Relaxed structures from a DFT study of these cases:
- tetrakis(ethylmethylamido)hafnium adsorbed on bare amorphous Al2O3
- the reaction Hf(NEtMe)4 → Hf(NEtMe)3* + NEtMe* (Hf(NEtMe)4 = tetrakis(ethylmethylamido)hafnium) on bare amorphous Al2O3

They can include metastable forms and reference structures, such as a clean host or a free molecule. Learned potentials proposed many of the starting structures, and made any amorphous part.

A slab (Al36C12H38HfN4O57), relaxed in r2SCAN+rVV10 with the first 52 atoms held:
148
Lattice="10.3634 0 0 -0.0736 10.699 0 0 0 32.5" pbc="T T F"
H 0.559 4.656 6
H 9.607 0.713 6.198
H 5.632 10.403 6.731
O 0.467 5.129 6.828
O 9.748 10.666 6.761
H 9.216 6.821 7.071
O 5.081 10.394 7.52
H 5.85 3.325 7.611
H 1.074 0.032 7.696
O 8.667 6.339 7.703
O 9.895 2.857 7.856
O 7.309 9.059 7.923
O 7.394 1.112 8.008
O 5.21 2.731 8.013
O 2.407 3.369 8.13
Al 9.449 4.684 8.081
Al 1.776 5.05 8.104
O 2.843 6.349 8.106
Al 8.641 10.293 8.097
O 1.708 0.529 8.281
Al 1.059 2.227 8.485
Al 5.694 1.061 8.626
O 7.882 4.029 8.639
O 9.609 8.793 8.656
Al 8.473 2.212 8.85
Al 5.698 9.097 8.78
Al 8.071 7.672 8.858
O 3.776 9.044 9.201
Al 3.864 3.176 9.336
O 0.419 4.942 9.326
O 9.387 0.712 9.424
Al 3.141 7.388 9.432
O 4.031 1.361 9.509
O 6.329 7.542 9.528
Al 2.936 10.63 9.5
O 5.972 10.427 9.972
Al 6.879 4.149 10.114
O 0.801 2.328 10.245
O 5.134 4.168 10.174
Al 10.305 8.272 10.16
O 1.593 7.613 10.329
O 9.011 7.104 10.36
O 7.605 2.534 10.503
O 2.728 4.054 10.619
Al 0.226 0.58 10.739
O 4.096 6.629 10.674
Al 0.954 4.024 10.782
O 1.936 10.629 10.955
O 7.274 5.504 11.122
Al 5.875 6.843 11.183
O 9.971 9.604 11.252
Al 4.009 4.947 11.604
Al 5.88 10.14 11.685
Al 8.991 6.055 11.77
Al 8.07 1.931 12.048
O 10.157 4.568 12.026
Al 1.802 7.177 12.035
O 9.757 1.471 12.165
O 6.271 8.404 12.169
O 0.045 7.25 12.39
O 7.198 0.447 12.518
O 2.427 5.615 12.598
O 5.214 5.96 12.645
O 4.364 10.517 12.558
O 4.5 3.484 12.694
Al 2.472 10.377 12.675
O 2.455 8.538 12.928
Al 10.187 8.927 13.112
O 2.309 1.569 13.167
O 7.524 2.999 13.31
Al 0.567 1.461 13.465
O 0.742 10.436 13.505
O 8.577 5.764 13.559
Al 3.46 2.641 13.841
Al 5.882 3.177 13.764
Al 9.941 4.599 13.845
Al 6.899 8.36 13.832
O 8.506 9.097 13.799
Al 7.75 10.682 14.145
Al 4.775 0.001 14.33
Al 2.376 5.358 14.341
Al 5.033 6.107 14.337
O 0.021 2.903 14.37
O 4.942 1.774 14.51
O 6.229 9.847 14.626
O 0.6 8.259 14.718
Al 7.456 5.41 14.847
O 3.451 6.726 14.819
O 6.528 6.992 14.848
Al 2.447 8.413 14.818
O 2.929 3.863 14.905
O 5.884 4.595 14.85
O 0.717 5.552 14.885
O 3.302 9.937 14.961
O 8.558 1.03 15.247
Al 9.151 2.578 15.612
O 8.543 4.255 15.637
Al 0.399 7.022 15.907
H 1.081 3.973 16.655
N 1.938 7.832 16.763
H 0.894 9.651 16.775
H 1.507 2.318 17.005
O 9.514 6.515 16.977
H 6.475 3.085 17.23
H 3.162 6.155 17.162
H 5.068 4.125 17.262
N 9.813 2.796 17.393
C 0.891 3.155 17.353
C 1.521 9.079 17.466
C 2.947 7.144 17.567
H 3.884 7.716 17.572
H 6.948 7.774 17.579
H 2.42 9.686 17.641
H 7.738 0.975 17.675
C 5.986 3.874 17.808
Hf 8.861 4.864 17.753
H 10.238 0.832 17.996
N 6.847 5.038 17.963
H 5.146 6.19 18.273
C 9.663 1.692 18.362
H 1.237 3.435 18.354
C 8.228 1.274 18.604
H 2.637 7.014 18.608
C 6.85 7.443 18.615
H 10.222 8.289 18.621
C 6.155 6.096 18.687
H 5.7 3.447 18.782
C 0.77 8.87 18.778
H 7.65 2.074 19.07
H 7.851 7.405 19.053
H 1.017 5.701 19.231
H 6.271 8.188 19.164
H 0.495 9.837 19.203
H 8.205 0.416 19.278
H 10.122 2.005 19.309
H 1.376 8.357 19.525
N 9.484 4.952 19.71
H 6.021 5.798 19.742
C 0.438 5.402 20.109
H 7.764 4.035 20.431
H 1.005 4.61 20.627
C 8.696 4.454 20.827
H 0.408 6.273 20.776
H 9.225 3.623 21.326
H 7.836 6.357 21.401
C 8.342 5.511 21.872
H 9.228 5.888 22.385
H 7.678 5.089 22.628
